Relaxed structures from a DFT study of these cases:
- bis(tert-butylimido)bis(dimethylamido)molybdenum adsorbed on amorphous WO3 with 4.1 OH per nm² (a model of tungsten's native oxide)
- the reaction O-H* + Mo(NtBu)2(NMe2)2 → O-Mo(NtBu)2(NMe2)* + HNMe2 (Mo(NtBu)2(NMe2)2 = bis(tert-butylimido)bis(dimethylamido)molybdenum) on amorphous WO3 with 4.1 OH per nm² (a model of tungsten's native oxide)
- the reaction O-H* + Mo(NtBu)2(NMe2)2 → O-Mo(NtBu)(NHtBu)(NMe2)2* (Mo(NtBu)2(NMe2)2 = bis(tert-butylimido)bis(dimethylamido)molybdenum) on amorphous WO3 with 4.1 OH per nm² (a model of tungsten's native oxide)
- the reaction Mo(NtBu)2(NMe2)2 → Mo(NtBu)2(NMe2)* + NMe2* (Mo(NtBu)2(NMe2)2 = bis(tert-butylimido)bis(dimethylamido)molybdenum) on amorphous WO3 with 4.1 OH per nm² (a model of tungsten's native oxide)

They can include metastable forms and reference structures, such as a clean host or a free molecule. Learned potentials proposed many of the starting structures, and made any amorphous part.

A slab (C10H29MoN3O75W24), relaxed in r2SCAN+rVV10 with the first 41 atoms held:
142
Lattice="13 0 0 -6.5 11.2583 0 0 0 35" pbc="T T F"
O 9.265 6.312 6
O 4.03 7.802 6.834
O 5.083 1.396 6.901
O 6.802 7.093 6.996
W 8.525 6.497 7.505
O 9.619 2.319 7.848
W 5.19 7.299 7.954
O -4.59 11.031 8.09
O 8.461 4.839 8.161
O -3.351 7.589 8.39
W 5.209 1.922 8.495
O -0.436 8.037 8.541
O 4.078 3.421 8.591
O 6.772 2.964 8.651
O 0 2.267 8.779
O 4.562 5.848 8.786
O 1.914 5.646 9.039
W 8.707 3.062 9.056
O 5.324 8.605 9.173
O 6.236 0.538 9.312
O -2.498 9.727 9.434
O 3.776 1.086 9.534
O 7.17 6.813 9.628
W -1.751 8.041 9.59
W 3.143 4.679 9.686
W -3.952 10.958 9.659
O -5.116 9.355 10.006
O -2.032 6.262 10.066
O 8.383 1.628 10.191
O 9.856 3.882 10.182
O 2.038 3.284 10.321
W 0.402 2.379 10.408
O 1.269 0.734 10.642
W 6.707 8.163 10.662
O -0.513 4.042 10.75
W 7.045 0.512 11.014
O 11.819 1.503 11.228
O 2.555 7.682 11.188
O 1.342 10.29 11.179
O 3.686 5.254 11.291
O -0.996 8.367 11.286
O 5.722 9.822 11.331
W -1.937 4.918 11.475
O 5.269 7.288 11.633
O 5.359 0.164 11.736
O -3.511 10.442 11.809
O 9.234 5.719 12.026
O 7.74 7.886 12.201
W 5.124 11.23 12.205
W 3.577 7.008 12.349
O -1.003 6.126 12.441
O 7.176 1.685 12.479
O 3.271 1.719 12.702
O 3.476 10.92 12.657
O 10.706 3.79 12.833
W 3.919 0.168 12.97
O 0.493 2.882 13.031
W -0.748 8.122 13.163
O 2.287 5.979 13.435
W 8.738 6.791 13.357
O -2.728 7.699 13.382
O 1.004 8.556 13.37
O 3.584 8.38 13.582
O -1.35 9.682 13.645
O 12.575 0.022 13.685
O 4.543 5.746 13.992
O 7.19 5.875 13.967
O 8.612 2.967 14.06
O 1.42 11.172 14.229
O 5.343 0.906 14.311
W 6.839 1.918 14.367
W 2.339 9.697 14.376
O 6.081 3.489 14.5
O -3.703 10.888 14.543
W 0.579 3.256 14.711
O 9.632 5.495 14.664
O 10.814 1.761 14.827
W 10.026 3.709 14.8
O 2.463 3.485 14.886
O -0.656 7.147 14.858
O 8.241 8.163 14.871
H -1.484 6.677 15.047
O -1.067 4.033 15.069
W 2.964 5.316 15.068
O 3.94 10.384 15.231
H 0.358 5.874 15.348
W 5.977 5.612 15.355
O 0.98 5.117 15.533
W -4.652 9.781 15.618
W 11.687 0.415 15.661
O 0.308 1.756 15.651
O 1.742 9.085 15.888
O 7.548 1.707 16.034
O 5.852 7.193 15.967
O 2.789 6.793 16.14
H 2.195 7.591 16.122
O 6.697 10.427 16.062
O 4.363 4.781 16.158
O 9.558 3.443 16.535
O 7.009 4.884 16.697
H 6.962 4.005 17.145
O -3.774 9.609 17.068
H 2.008 10.904 17.166
H 6.217 0.22 17.258
O 11.201 0.669 17.288
Mo 8.625 2.176 17.806
H 0.084 9.888 17.965
N 8.167 0.031 18.052
H -0.657 2.618 18.055
C 0.215 10.966 18.076
H -1.393 4.197 18.378
N 7.192 2.905 18.517
H 4.89 4.238 18.614
C -0.957 3.31 18.84
H 6.301 0.039 19.026
N 9.845 2.35 19.031
H 3.447 10.715 19.01
H 7 5.539 19.08
H 2.143 9.499 19.066
C 2.378 10.564 19.127
H 4.676 2.616 19.284
H -0.074 3.608 19.409
C 5.103 3.603 19.475
H 11.879 0.658 19.571
C 6.613 3.499 19.713
C 11.032 2.645 19.789
C 7.209 4.893 19.931
H 8.288 4.827 20.062
H 2.053 10.955 20.09
C 11.61 1.348 20.368
H 4.618 4.03 20.355
H 10.334 4.562 20.537
H 6.431 1.618 20.779
H 6.773 5.338 20.828
H -0.494 1.587 20.945
C 6.9 2.595 20.914
C 10.7 3.615 20.931
H 10.891 0.87 21.036
H 7.973 2.453 21.039
H -1.395 3.813 21.508
H 9.95 3.196 21.602
H 6.497 3.044 21.823

A slab (C10H29MoN3O75W24), relaxed in r2SCAN+rVV10 with the first 41 atoms held:
142
Lattice="13 0 0 -6.5 11.2583 0 0 0 35" pbc="T T F"
O 9.265 6.312 6
O 4.03 7.802 6.834
O 5.083 1.396 6.901
O 6.802 7.093 6.996
W 8.525 6.497 7.505
O 9.619 2.319 7.848
W 5.19 7.299 7.954
O -4.59 11.031 8.09
O 8.461 4.839 8.161
O -3.351 7.589 8.39
W 5.209 1.922 8.495
O -0.436 8.037 8.541
O 4.078 3.421 8.591
O 6.772 2.964 8.651
O 0 2.267 8.779
O 4.562 5.848 8.786
O 1.914 5.646 9.039
W 8.707 3.062 9.056
O 5.324 8.605 9.173
O 6.236 0.538 9.312
O -2.498 9.727 9.434
O 3.776 1.086 9.534
O 7.17 6.813 9.628
W -1.751 8.041 9.59
W 3.143 4.679 9.686
W -3.952 10.958 9.659
O -5.116 9.355 10.006
O -2.032 6.262 10.066
O 8.383 1.628 10.191
O 9.856 3.882 10.182
O 2.038 3.284 10.321
W 0.402 2.379 10.408
O 1.269 0.734 10.642
W 6.707 8.163 10.662
O -0.513 4.042 10.75
W 7.045 0.512 11.014
O 11.819 1.503 11.228
O 2.555 7.682 11.188
O 1.342 10.29 11.179
O 3.686 5.254 11.291
O -0.996 8.367 11.286
O 5.692 9.838 11.319
W -1.934 4.934 11.454
O 5.283 7.297 11.64
O 5.378 0.178 11.743
O -3.501 10.414 11.778
O 9.237 5.733 12.041
O 7.757 7.893 12.2
W 5.126 11.236 12.23
O -1.009 6.109 12.446
W 3.576 7.034 12.365
O 7.24 1.671 12.509
O 3.265 1.716 12.614
O 3.476 10.951 12.731
O 10.629 3.739 12.776
W 3.883 0.168 12.945
O 0.654 2.82 12.855
W -0.731 8.159 13.179
O 2.374 5.982 13.41
W 8.728 6.805 13.373
O -2.713 7.674 13.45
O 0.985 8.667 13.391
O 3.57 8.445 13.581
O -1.398 9.695 13.656
O 6.125 11.212 13.678
O 4.656 5.873 14.105
O 7.242 5.889 14.061
O 5.31 0.92 14.236
W 6.804 1.901 14.325
O 8.621 2.89 14.322
O 7.947 -0.001 14.426
O 6.079 3.481 14.385
W 0.731 3.234 14.538
W 2.415 9.767 14.456
O -3.743 10.952 14.505
O 10.927 1.752 14.662
W 10.15 3.707 14.704
O 9.681 5.45 14.658
O 2.588 3.474 14.793
O -0.92 4.028 14.798
O -0.577 7.162 14.851
O 8.207 8.226 14.853
W 3.076 5.337 15.092
H -1.402 6.702 15.071
H 0.446 5.819 15.244
O 1.074 5.071 15.41
O 3.971 10.456 15.351
O 0.421 1.762 15.51
W 6.072 5.484 15.496
W -4.678 9.84 15.599
W 11.755 0.51 15.672
O 1.831 9.031 15.901
O 2.8 6.726 16.138
O 6.686 10.474 16.123
O 7.127 1.796 16.219
O 4.457 4.681 16.191
O 6.08 6.971 16.314
H 7.602 1.042 16.584
O 10.12 3.485 16.554
H 7.321 3.56 16.638
O 7.195 4.533 16.625
O -3.77 9.669 17.025
H -0.4 10.437 17.007
H 10.53 2.756 17.06
H -1.823 8.215 17.122
O 11.321 1.076 17.233
H -0.307 4.128 17.529
H 2.189 3.646 17.615
Mo 1.677 7.621 17.681
N 0.044 8.633 18.018
C 0.009 10.079 17.964
C -1.281 8.046 18.059
H 5.443 9.098 18.131
H 1.016 10.482 18.095
H -1.212 6.975 18.234
N 1.234 6.091 18.384
C -0.265 4.203 18.617
N 2.936 8.41 18.605
C 2.221 3.897 18.677
H 4.985 6.695 18.732
H -0.632 10.474 18.762
H 3.185 4.361 18.888
H -1.112 4.806 18.948
H -1.88 8.508 18.854
H -0.368 3.201 19.04
H 4.623 10.412 18.995
C 1.065 4.831 19.055
C 5.051 9.415 19.099
H 2.143 2.965 19.241
C 3.992 8.418 19.585
C 4.609 7.022 19.703
H 5.878 9.458 19.811
H 3.863 6.307 20.05
H 5.439 7.033 20.413
C 1.052 5.079 20.568
H 0.267 5.792 20.826
H 2.957 9.858 20.834
H 2.008 5.484 20.901
C 3.402 8.866 20.926
H 0.864 4.144 21.099
H 2.628 8.168 21.25
H 4.185 8.902 21.686

A slab (C12H36MoN4O75W24), relaxed in r2SCAN+rVV10 with the first 41 atoms held:
152
Lattice="13 0 0 -6.5 11.2583 0 0 0 35" pbc="T T F"
O 9.265 6.312 6
O 4.03 7.802 6.834
O 5.082 1.396 6.901
O 6.802 7.093 6.996
W 8.525 6.497 7.505
O 9.619 2.319 7.848
W 5.19 7.299 7.954
O -4.59 11.031 8.09
O 8.461 4.839 8.161
O -3.351 7.589 8.39
W 5.209 1.922 8.495
O -0.436 8.037 8.542
O 4.078 3.421 8.591
O 6.772 2.964 8.651
O 0 2.267 8.779
O 4.562 5.848 8.786
O 1.914 5.646 9.039
W 8.707 3.062 9.056
O 5.324 8.605 9.173
O 6.236 0.538 9.312
O -2.498 9.728 9.434
O 3.776 1.086 9.534
O 7.17 6.813 9.628
W -1.751 8.041 9.59
W 3.144 4.679 9.686
W -3.952 10.958 9.659
O -5.116 9.355 10.006
O -2.032 6.262 10.066
O 8.383 1.628 10.191
O 9.856 3.882 10.182
O 2.038 3.284 10.321
W 0.402 2.379 10.408
O 1.269 0.734 10.642
O -0.513 4.042 10.75
W 6.707 8.163 10.662
W 7.045 0.512 11.014
O 11.819 1.503 11.228
O 2.555 7.682 11.188
O 1.342 10.29 11.179
O 3.686 5.254 11.292
O -0.996 8.367 11.286
O 5.686 9.828 11.336
W -1.939 4.911 11.481
O 5.259 7.292 11.636
O 5.373 0.188 11.738
O -3.502 10.407 11.776
O 9.209 5.728 11.989
O 7.718 7.875 12.209
W 5.105 11.239 12.216
O -1.009 6.116 12.448
W 3.578 7.035 12.363
O 7.243 1.669 12.517
O 3.239 1.703 12.631
O 3.453 10.969 12.715
O 10.631 3.765 12.796
W 3.884 0.16 12.94
O 0.604 2.85 12.903
W -0.731 8.158 13.157
W 8.761 6.767 13.354
O -2.726 7.702 13.359
O 0.994 8.678 13.37
O 2.35 5.996 13.474
O 3.566 8.437 13.582
O 12.582 0.009 13.679
O -1.386 9.695 13.654
O 7.212 5.88 14.026
O 4.622 5.838 14.09
O 5.3 0.926 14.229
W 6.789 1.914 14.325
O 7.938 0.007 14.443
O 8.597 2.887 14.381
O 6.043 3.488 14.377
W 2.372 9.759 14.44
O -3.718 10.921 14.51
W 0.678 3.257 14.583
O 9.659 5.486 14.605
O 10.883 1.784 14.819
O 2.557 3.498 14.78
O -0.615 7.143 14.81
W 10.11 3.7 14.862
O -0.951 4.064 14.868
H -1.385 6.557 14.899
O 8.27 8.171 14.894
W 3.054 5.315 15.104
O 3.96 10.435 15.33
W 6.066 5.496 15.438
H 0.459 5.836 15.379
O 0.403 1.768 15.526
O 1.069 5.077 15.549
W -4.624 9.797 15.608
W 11.754 0.455 15.678
O 1.794 9.005 15.876
O 6.726 10.424 16.061
O 7.07 1.791 16.229
O 4.422 4.69 16.183
O 2.863 6.748 16.227
H 2.289 7.564 16.188
O 6.052 6.983 16.263
H 7.711 1.147 16.546
H -2.823 7.204 16.527
O 10.02 3.666 16.615
O 7.149 4.553 16.612
H 7.304 3.584 16.653
H -1.635 5.964 17.009
O -3.733 9.652 17.055
O 11.452 0.843 17.317
C -2.381 6.669 17.372
H 7.94 7.196 17.717
H -1.261 3.074 17.819
H 1.229 3.589 17.942
H -1.884 7.414 18.008
H 0.706 1.9 18.135
N -3.418 5.969 18.105
H 9.586 1.324 18.383
H 7.855 0.97 18.626
C 8.524 6.837 18.57
C 0.978 2.812 18.668
N -1.322 3.569 18.707
N 8.372 2.989 18.838
Mo 9.895 4.238 18.897
C 8.701 1.581 18.968
H 6.302 2.764 18.953
H -4.074 7.709 19.1
H 7.836 6.297 19.222
H 1.868 2.607 19.266
H 6.883 4.374 19.362
C 7.108 3.312 19.458
C -0.164 3.277 19.574
H 0.557 5.315 19.585
H 8.888 1.302 20.017
H 12.186 1.263 20.009
C 0.257 4.548 20.303
H 7.097 3.037 20.524
C -0.529 2.163 20.557
N 9.888 4.658 20.584
H -0.566 4.938 20.897
H 1.1 4.342 20.965
H 0.32 1.927 21.202
H -1.368 2.471 21.182
H -3.228 7.283 21.194
H 7.683 5.866 21.492
H -1.637 6.642 21.621
C 9.726 5.229 21.894
C -2.691 6.65 21.899
C 8.231 5.29 22.238
H 7.807 4.288 22.289
H -1.485 4.319 22.749
H 10.049 3.339 22.912
C 10.442 4.357 22.934
H -2.782 7.083 22.898
H 8.102 5.773 23.209
H -2.722 4.771 23.931

A slab (C12H36MoN4O75W24), relaxed in r2SCAN+rVV10 with the first 41 atoms held:
152
Lattice="13 0 0 -6.5 11.2583 0 0 0 35" pbc="T T F"
O 9.265 6.312 6
O 4.03 7.802 6.834
O 5.082 1.396 6.901
O 6.802 7.093 6.996
W 8.525 6.497 7.505
O 9.619 2.319 7.848
W 5.19 7.299 7.954
O -4.59 11.031 8.09
O 8.461 4.839 8.161
O -3.351 7.589 8.39
W 5.209 1.922 8.495
O -0.436 8.037 8.541
O 4.078 3.421 8.591
O 6.772 2.964 8.651
O 0 2.267 8.779
O 4.562 5.848 8.786
O 1.914 5.646 9.039
W 8.707 3.062 9.056
O 5.324 8.605 9.173
O 6.236 0.538 9.312
O -2.498 9.728 9.434
O 3.776 1.086 9.534
O 7.17 6.813 9.628
W -1.751 8.041 9.59
W 3.144 4.679 9.686
W -3.952 10.958 9.659
O -5.116 9.355 10.006
O -2.032 6.262 10.066
O 8.383 1.628 10.191
O 9.856 3.882 10.182
O 2.038 3.284 10.321
W 0.402 2.379 10.408
O 1.269 0.734 10.642
O -0.513 4.042 10.75
W 6.707 8.163 10.662
W 7.045 0.512 11.014
O 11.819 1.503 11.228
O 2.555 7.682 11.188
O 1.342 10.29 11.179
O 3.686 5.254 11.291
O -0.996 8.367 11.286
O 5.679 9.816 11.314
W -1.926 4.936 11.449
O 5.281 7.284 11.638
O 5.399 0.201 11.777
O -3.481 10.397 11.77
O 9.249 5.711 12.015
O 7.753 7.874 12.204
W 5.118 11.234 12.2
O -0.98 6.098 12.431
W 3.584 7.041 12.361
O 7.302 1.684 12.523
O 3.216 1.656 12.702
O 3.472 10.969 12.739
O 0.675 2.862 12.806
O 10.638 3.722 12.767
W 3.831 0.104 13.023
W -0.673 8.178 13.167
W 8.782 6.804 13.344
O -2.677 7.683 13.354
O 1.036 8.704 13.383
O 2.4 6.023 13.485
O 12.644 0.016 13.614
O 3.61 8.456 13.571
O -1.344 9.699 13.671
O 4.697 5.842 14.109
O 7.296 5.859 14.056
O 5.33 0.941 14.219
W 6.827 1.896 14.312
O 8.665 2.891 14.391
O 6.109 3.485 14.395
O 7.99 0.025 14.463
W 0.768 3.32 14.48
W 2.489 9.813 14.454
O -3.734 10.832 14.545
O 9.741 5.453 14.629
O 11.026 1.803 14.695
O 2.657 3.545 14.682
W 10.211 3.697 14.693
O -0.845 4.149 14.72
O -0.563 7.158 14.811
H -1.331 6.573 14.919
O -4.671 8.154 14.858
W 3.146 5.325 15.119
O 4.071 10.48 15.328
H 0.552 5.824 15.449
O 0.498 1.874 15.463
W 6.148 5.46 15.467
W 11.915 0.507 15.634
O 1.169 5.07 15.576
W -4.471 9.609 15.849
O 1.898 9.036 15.881
O -6.069 10.64 15.966
O 7.12 1.787 16.233
O 4.482 4.687 16.22
O 2.939 6.78 16.221
H 2.361 7.593 16.182
H 4.352 0.343 16.285
O 6.133 6.945 16.288
H -0.797 10.458 16.279
H 7.739 1.126 16.559
H 7.319 3.522 16.63
O 10.273 3.541 16.562
O 7.221 4.502 16.64
N -2.676 9.584 16.595
C -1.758 10.699 16.747
H 10.69 2.797 17.034
H -2.809 7.539 17.127
O 11.514 1.032 17.224
H -1.199 8.275 17.254
C -2.269 8.443 17.407
O -5.004 8.817 17.419
H -1.586 10.894 17.812
H 3.538 9.096 17.903
H 0.932 1.584 18.228
H 4.18 6.732 18.278
H -2.457 8.638 18.47
H 2.525 0.968 18.71
C 4.079 9.331 18.828
H 4.43 10.359 18.772
N 5.194 8.418 18.995
C 1.615 1.457 19.069
Mo 7.056 8.92 19.127
H 5.623 6.373 19.236
C 4.764 7.038 19.151
H 1.884 2.441 19.458
N -5.888 10.6 19.588
H 3.373 9.233 19.664
H 11.977 1.408 19.8
H 4.136 6.931 20.046
C 0.955 0.612 20.167
H 9.056 5.473 20.282
N 7.828 7.82 20.254
C -0.34 1.282 20.64
H -2.514 7.544 20.609
H -3.662 11.196 20.994
H -0.12 2.263 21.067
H 7.516 5.325 21.137
C 8.528 5.725 21.203
C 1.919 0.415 21.338
H 12.173 0.67 21.401
C 8.489 7.246 21.395
C -3.087 7.799 21.502
H -3.109 8.884 21.607
H 2.174 1.377 21.788
H 9.039 5.248 22.043
H -5.035 11.039 22.102
H -2.578 7.373 22.37
H 6.665 7.23 22.565
C 7.688 7.6 22.653
H 7.654 8.682 22.787
H 8.149 7.15 23.535
